Relaxed structures: Im-3m Nb(100) on Fm-3m PbPo(100)

2 cells of Nb(100) on 1 of PbPo(100), with [011] along [011]; the film is strained by +0.7% and +0.7% in the plane and −0.7% along its normal. The learned potential PET-MAD placed the film on the substrate, for up to three pairs of terminations. DFT then relaxed up to 6 Å on each side of the interface, with the rest of the substrate held and the rest of the film rigid, and the same atoms of each slab alone.

The interface (14 Nb, 7 Pb and 7 Po atoms), relaxed in r2SCAN+rVV10:
28
Lattice="4.6911 0 0 0 4.6911 0 0 0 44.8" pbc="T T F"
Po 2.334 2.355 6.775
Pb 4.669 0.018 6.983
Pb 2.337 2.351 9.965
Po 4.678 0.005 10.07
Pb 0 0 13.438
Po 2.346 2.346 13.438
Po 0 0 16.755
Pb 2.346 2.346 16.755
Pb 0 0 20.072
Po 2.346 2.346 20.072
Po 4.68 0.036 23.259
Pb 2.335 2.526 23.269
Pb 2.292 4.268 26.462
Po 4.637 1.939 26.66
Nb 2.291 1.91 28.481
Nb 4.638 4.277 28.497
Nb 4.632 1.93 30.025
Nb 2.287 4.272 29.986
Nb 2.284 1.93 31.632
Nb 4.63 4.279 31.631
Nb 4.629 1.934 33.264
Nb 2.284 4.279 33.264
Nb 2.285 1.935 34.916
Nb 4.631 4.281 34.916
Nb 4.628 1.932 36.57
Nb 2.282 4.278 36.57
Nb 2.279 1.928 38.018
Nb 4.625 4.273 38.018

The slab of Fm-3m PbPo(100) alone (7 Pb and 7 Po atoms), relaxed in r2SCAN+rVV10:
14
Lattice="4.6911 0 0 0 4.6911 0 0 0 33.6" pbc="T T F"
Po 2.334 2.355 6.825
Pb 4.669 0.018 7.032
Pb 2.337 2.351 10.014
Po 4.678 0.005 10.12
Pb 0 0 13.487
Po 2.346 2.346 13.487
Po 0 0 16.804
Pb 2.346 2.346 16.804
Pb 0 0 20.122
Po 2.346 2.346 20.122
Po 0.015 0.08 23.411
Pb 2.363 2.429 23.611
Pb 0.012 0.078 26.533
Po 2.355 2.424 26.814

The strained slab of Im-3m Nb(100) alone (14 Nb atoms), relaxed in r2SCAN+rVV10:
14
Lattice="4.6911 0 0 0 4.6911 0 0 0 23.04" pbc="T T F"
Nb 2.277 1.946 6.77
Nb 4.622 4.292 6.77
Nb 4.623 1.949 8.217
Nb 2.277 4.294 8.217
Nb 2.279 1.95 9.876
Nb 4.624 4.296 9.876
Nb 4.627 1.951 11.517
Nb 2.281 4.297 11.517
Nb 2.283 1.952 13.169
Nb 4.628 4.298 13.169
Nb 4.625 1.949 14.823
Nb 2.28 4.295 14.823
Nb 2.277 1.945 16.27
Nb 4.622 4.29 16.27
